Relaxed point defects in TiC2O6 (Pa-3)

Each is one defect in a periodic cell, named by the atoms that it adds and removes. Nearby atoms may have rearranged, and its site needn't be the most stable one. Unless it was free, the lattice is the bulk crystal's, which may come from another functional.

C in place of one O atom (C17O47Ti8, charge -2), loosely relaxed in r2SCAN:
72
Lattice="7.5233 7.5233 0 7.5233 0 -7.5233 0 7.5233 -7.5233" pbc="T T T"
Ti 7.559 7.568 -15.031
O 13.718 13.88 -14.418
O 11.878 12.779 -13.836
C 10.094 10.566 -13.731
C 12.709 13.706 -13.64
C 9.803 9.843 -12.642
O 12.566 14.51 -12.639
O 10.545 8.817 -12.274
O 8.784 10.066 -11.832
Ti 7.514 11.265 -11.263
Ti 15.02 11.288 -11.307
O 6.067 4.971 -10.736
O 12.697 8.768 -10.688
O 5.092 8.753 -10.649
O 8.653 4.431 -9.951
O 4.33 6.149 -10.033
O 6.845 9.93 -9.998
O 14.478 9.91 -10.034
C 5.128 5.159 -9.896
C 13.662 8.933 -9.875
O 8.772 11.878 -9.858
O 10.08 8.032 -9.769
C 6.057 8.946 -9.825
C 8.886 5.267 -8.995
O 4.978 4.354 -8.908
O 13.825 8.135 -8.883
C 9.857 8.902 -8.876
C 8.935 12.699 -8.899
O 8.048 6.23 -8.826
O 6.22 8.142 -8.845
O 10.659 9.903 -8.741
O 8.135 13.683 -8.733
O 9.891 5.133 -8.254
O 8.848 8.811 -8.089
O 9.92 12.543 -8.087
Ti 11.17 3.79 -7.499
Ti 7.493 7.521 -7.507
Ti 11.279 11.276 -7.529
O 5.2 10.1 -6.983
O 5.126 2.511 -6.94
O 6.164 6.212 -6.92
O 6.949 1.435 -6.287
O 4.358 5.106 -6.28
O 6.883 8.838 -6.268
O 8.762 6.887 -6.185
C 6.114 9.877 -6.157
O 10.034 10.696 -6.151
C 6.099 2.377 -6.107
C 5.167 6.092 -6.125
O 1.264 6.956 -6.114
C 1.407 6.104 -5.161
C 8.944 6.08 -5.205
O 4.966 6.936 -5.194
C 9.869 9.881 -5.178
O 6.324 10.671 -5.162
O 6.2 3.176 -5.122
O 0.559 5.146 -5.045
O 8.156 5.103 -5.012
O 10.672 8.893 -5.036
O 9.933 6.28 -4.41
O 8.908 10.05 -4.358
O 2.379 6.197 -4.342
Ti 11.273 7.524 -3.78
Ti 3.764 7.502 -3.749
O 6.207 5.076 -3.204
O 4.398 6.152 -2.538
O 2.486 0.582 -2.447
C 5.225 5.178 -2.368
C 2.339 1.44 -1.492
O 3.104 2.438 -1.404
O 5.081 4.365 -1.424
O 1.387 1.228 -0.649

C in place of one O atom (C17O47Ti8, charge +1, atomic moments summing to 0.6 μB), loosely relaxed in r2SCAN:
72
Lattice="7.5233 7.5233 0 7.5233 0 -7.5233 0 7.5233 -7.5233" pbc="T T T"
Ti 14.872 14.833 -14.957
C 9.808 9.988 -14.373
O 13.543 13.699 -14.37
O 11.714 12.653 -13.69
C 12.547 13.597 -13.528
C 9.775 9.598 -12.945
O 10.619 8.732 -12.579
O 12.456 14.451 -12.603
O 9.044 10.217 -12.118
Ti 7.484 3.768 -11.223
O 6.116 5.033 -10.654
O 5.125 8.785 -10.672
O 12.668 8.681 -10.626
O 7.048 9.8 -10.255
O 4.346 6.194 -10.008
O 14.413 9.908 -9.99
O 10.077 8.109 -9.891
C 6.158 8.936 -9.931
C 13.657 8.889 -9.852
O 8.749 11.882 -9.929
O 8.687 4.399 -9.837
C 5.149 5.203 -9.841
O 4.978 4.396 -8.865
C 8.898 5.247 -8.899
O 13.924 8.06 -8.903
O 6.291 8.231 -8.877
C 9.891 8.939 -8.926
C 8.925 12.653 -8.928
O 10.698 9.911 -8.756
O 8.094 6.218 -8.727
O 8.097 13.619 -8.713
O 9.926 5.109 -8.137
O 8.892 8.787 -8.14
O 9.906 12.488 -8.131
O 1.958 8.961 -7.71
Ti 11.287 3.857 -7.583
Ti 3.77 3.766 -7.509
Ti 7.505 7.611 -7.499
O 5.144 2.458 -6.968
O 6.154 6.334 -6.922
O 5.044 10.126 -6.837
O 6.973 1.34 -6.37
O 4.41 5.116 -6.284
O 6.861 8.969 -6.291
C 6.154 2.335 -6.204
C 5.196 6.116 -6.104
O 1.164 6.875 -6.133
O 8.754 7.043 -6.115
C 6.048 9.928 -6.063
O 10.062 10.69 -6.125
O 6.384 3.172 -5.273
C 1.374 6.077 -5.143
C 8.894 6.231 -5.143
O 5.017 6.891 -5.104
C 9.862 9.924 -5.124
O 6.222 10.694 -5.056
O 0.562 5.116 -4.95
O 8.13 5.216 -5.024
O 10.67 8.961 -4.881
O 2.374 6.25 -4.369
O 9.823 6.422 -4.272
O 8.86 10.102 -4.349
Ti 7.586 3.761 -3.852
Ti 3.719 0.037 -3.691
Ti 3.764 7.442 -3.72
O 6.156 4.899 -3.25
O 4.4 6.059 -2.564
C 5.23 5.094 -2.393
O 2.455 0.633 -2.201
O 3.291 2.613 -1.577
C 2.609 1.583 -1.405
O 5.14 4.352 -1.36

C in place of one O atom (C17O47Ti8, charge -1, atomic moments summing to 0.6 μB), loosely relaxed in r2SCAN:
72
Lattice="7.5233 7.5233 0 7.5233 0 -7.5233 0 7.5233 -7.5233" pbc="T T T"
Ti 7.567 7.565 -15.032
O 13.724 13.878 -14.421
O 11.865 12.795 -13.884
C 10.088 10.6 -13.683
C 12.704 13.715 -13.659
O 12.546 14.503 -12.654
C 9.803 9.831 -12.607
O 10.585 8.819 -12.334
O 8.795 10.024 -11.803
Ti 7.51 11.273 -11.258
Ti 15.015 11.288 -11.317
O 6.088 4.976 -10.723
O 5.108 8.753 -10.664
O 12.684 8.755 -10.677
O 14.463 9.916 -10.06
O 4.336 6.149 -10.049
O 6.849 9.944 -10.006
O 8.682 4.409 -9.942
C 5.133 5.16 -9.896
C 13.658 8.932 -9.877
O 8.765 11.896 -9.884
O 10.074 8.032 -9.791
C 6.068 8.947 -9.842
C 8.878 5.232 -8.977
O 4.976 4.356 -8.911
O 6.244 8.142 -8.865
O 13.841 8.143 -8.883
C 9.858 8.897 -8.887
C 8.939 12.708 -8.916
O 8.05 6.193 -8.8
O 10.651 9.898 -8.745
O 8.146 13.697 -8.745
O 9.881 5.088 -8.209
O 8.848 8.78 -8.102
O 9.921 12.534 -8.107
Ti 11.213 3.809 -7.536
Ti 7.484 7.532 -7.502
Ti 11.275 11.274 -7.535
O 5.14 10.078 -6.97
O 5.127 2.518 -6.932
O 6.149 6.249 -6.916
O 6.956 1.437 -6.294
O 4.357 5.111 -6.285
O 6.861 8.863 -6.272
O 8.733 6.899 -6.167
O 10.031 10.692 -6.161
C 6.107 2.379 -6.112
C 5.159 6.093 -6.116
O 1.267 6.947 -6.118
C 6.08 9.881 -6.146
C 1.412 6.107 -5.159
C 8.936 6.083 -5.199
O 4.973 6.914 -5.158
C 9.86 9.883 -5.186
O 6.278 10.688 -5.167
O 6.227 3.179 -5.124
O 0.572 5.143 -5.028
O 8.177 5.071 -5.038
O 10.663 8.9 -5.024
O 9.912 6.287 -4.395
O 8.885 10.053 -4.378
O 2.38 6.213 -4.335
Ti 11.269 7.529 -3.78
Ti 3.759 7.497 -3.739
O 6.208 5.064 -3.194
O 4.405 6.15 -2.531
O 2.506 0.6 -2.43
C 5.228 5.177 -2.363
C 2.354 1.447 -1.471
O 3.132 2.445 -1.378
O 5.08 4.362 -1.414
O 1.402 1.245 -0.632
